Relaxed surfaces of CuGeAsSe (R3m)

Miller indices refer to the conventional cell with roughly a = 4.0 Å, c = 19.5 Å. A slab's termination, or an adsorbate's site, needn't be the most stable one. Unless it was free, the lattice is the bulk crystal's, which may come from another functional.

A (0001) slab (2 As, 2 Cu, 2 Ge and 2 Se atoms), relaxed in r2SCAN with the first 4 atoms held:
8
Lattice="3.9483 0 0 -1.9742 3.4194 0 0 0 24.6635" pbc="T T F"
Cu 0 0 6.357
Se 1.974 1.14 6.424
Ge 1.974 1.14 8.862
As 0 2.28 9.902
Cu 0 2.28 12.274
Se 0 0 12.905
Ge 0 0 15.3
As 1.974 1.14 16.346

A (0001) slab with H added as an adsorbate (6 As, 6 Cu, 6 Ge, 1 H and 6 Se atoms), relaxed in r2SCAN with the first 12 atoms held:
25
Lattice="0 6.8387 0 -5.9225 3.4194 0 0 0 24.6635" pbc="T T F"
As -1.974 1.14 5.791
As -3.948 4.559 5.791
As 0 4.559 5.791
Ge 0 0 6.839
Ge -1.974 3.419 6.839
Ge -3.948 6.839 6.839
Se 0 0 9.229
Se -1.974 3.419 9.229
Se -3.948 6.839 9.229
Cu -3.948 2.28 9.902
Cu 0 2.28 9.902
Cu -1.974 5.699 9.902
As -3.948 2.374 12.292
As -5.841 5.652 12.292
As -2.056 5.652 12.292
Ge -1.974 1.14 13.203
Ge 0 4.559 13.203
Ge -3.948 4.559 13.699
Se -1.974 1.14 15.64
Se 0 4.559 15.64
Cu -5.822 3.478 16.006
Cu -2.075 3.478 16.006
Cu -3.948 6.722 16.006
Se -3.948 4.559 16.97
H -3.948 4.559 18.455

A (0001) slab with H added as an adsorbate (6 As, 6 Cu, 6 Ge, 1 H and 6 Se atoms), relaxed in r2SCAN with the first 12 atoms held:
25
Lattice="0 6.8387 0 -5.9225 3.4194 0 0 0 24.6635" pbc="T T F"
Cu 0 0 6.357
Se -1.974 1.14 6.424
Cu -1.974 3.419 6.357
Se -3.948 4.559 6.424
Se 0 4.559 6.424
Cu -3.948 6.839 6.357
Ge -1.974 1.14 8.862
Ge -3.948 4.559 8.862
Ge 0 4.559 8.862
As -3.948 2.28 9.902
As 0 2.28 9.902
As -1.974 5.699 9.902
Cu -0.001 2.28 12.259
Cu -1.973 5.7 12.259
Cu -3.948 9.117 12.259
Se -1.971 3.417 12.917
Se -3.948 6.843 12.917
Se -0.003 6.837 12.917
Ge -1.822 3.331 15.287
Ge -0.152 6.751 15.287
Ge -3.948 7.015 15.287
As -3.948 4.559 15.902
As -1.974 1.14 16.438
As 0 4.559 16.438
H -3.948 4.559 17.416

A (0001) slab with CH3 added as an adsorbate (6 As, 1 C, 6 Cu, 6 Ge, 3 H and 6 Se atoms), relaxed in r2SCAN with the first 12 atoms held:
28
Lattice="0 6.8387 0 -5.9225 3.4194 0 0 0 24.6635" pbc="T T F"
As -1.974 1.14 5.791
As -3.948 4.559 5.791
As 0 4.559 5.791
Ge 0 0 6.839
Ge -1.974 3.419 6.839
Ge -3.948 6.839 6.839
Se 0 0 9.229
Se -1.974 3.419 9.229
Se -3.948 6.839 9.229
Cu -3.948 2.28 9.902
Cu 0 2.28 9.902
Cu -1.974 5.699 9.902
As -0.004 2.364 12.271
As -1.878 5.644 12.336
As -4.023 9.079 12.271
Ge -1.985 1.158 13.21
Ge -3.969 4.559 13.21
Ge -5.837 7.929 13.691
Se -4.16 4.698 15.633
Se -2.2 8.092 15.633
Cu -4.38 7.088 15.774
Cu -2.102 3.582 16.033
Cu -0.205 6.868 16.033
Se -0.247 4.702 16.949
C -0.309 4.738 18.93
H -1.212 5.259 19.233
H -0.319 3.712 19.286
H -5.348 8.679 19.286

A (0001) slab with CH3 added as an adsorbate (6 As, 1 C, 6 Cu, 6 Ge, 3 H and 6 Se atoms), relaxed in r2SCAN with the first 12 atoms held:
28
Lattice="0 6.8387 0 -5.9225 3.4194 0 0 0 24.6635" pbc="T T F"
Cu 0 0 6.357
Se -1.974 1.14 6.424
Cu -1.974 3.419 6.357
Se -3.948 4.559 6.424
Se 0 4.559 6.424
Cu -3.948 6.839 6.357
Ge -1.974 1.14 8.862
Ge -3.948 4.559 8.862
Ge 0 4.559 8.862
As -3.948 2.28 9.902
As 0 2.28 9.902
As -1.974 5.699 9.902
Cu -3.945 2.281 12.259
Cu -0.001 2.276 12.259
Cu -1.977 5.701 12.259
Se 0 0.001 12.916
Se -1.976 3.418 12.917
Se -3.947 6.837 12.917
Ge 0 0.155 15.286
Ge -2.109 3.341 15.286
Ge -3.814 6.76 15.286
As 0 4.559 15.958
As -3.949 4.558 16.432
As -1.974 7.978 16.432
C 0 4.558 17.926
H -0.893 5.073 18.276
H -5.921 6.948 18.276
H -5.031 8.494 18.276

A (0001) slab (6 As, 6 Cu, 6 Ge and 6 Se atoms), relaxed in r2SCAN with the first 12 atoms held:
24
Lattice="0 6.8387 0 -5.9225 3.4194 0 0 0 24.6635" pbc="T T F"
As -1.974 1.14 5.791
As -3.948 4.559 5.791
As 0 4.559 5.791
Ge 0 0 6.839
Ge -1.974 3.419 6.839
Ge -3.948 6.839 6.839
Se 0 0 9.229
Se -1.974 3.419 9.229
Se -3.948 6.839 9.229
Cu -3.948 2.28 9.902
Cu 0 2.28 9.902
Cu -1.974 5.699 9.902
As -3.942 2.277 12.258
As -5.917 5.695 12.258
As -1.969 5.696 12.258
Ge -1.968 1.136 13.285
Ge -3.942 4.556 13.285
Ge -5.916 7.975 13.284
Se -1.972 1.138 15.725
Se -3.946 4.558 15.725
Se -5.92 7.977 15.722
Cu -5.92 3.418 15.797
Cu -1.972 3.417 15.797
Cu -3.946 6.837 15.796
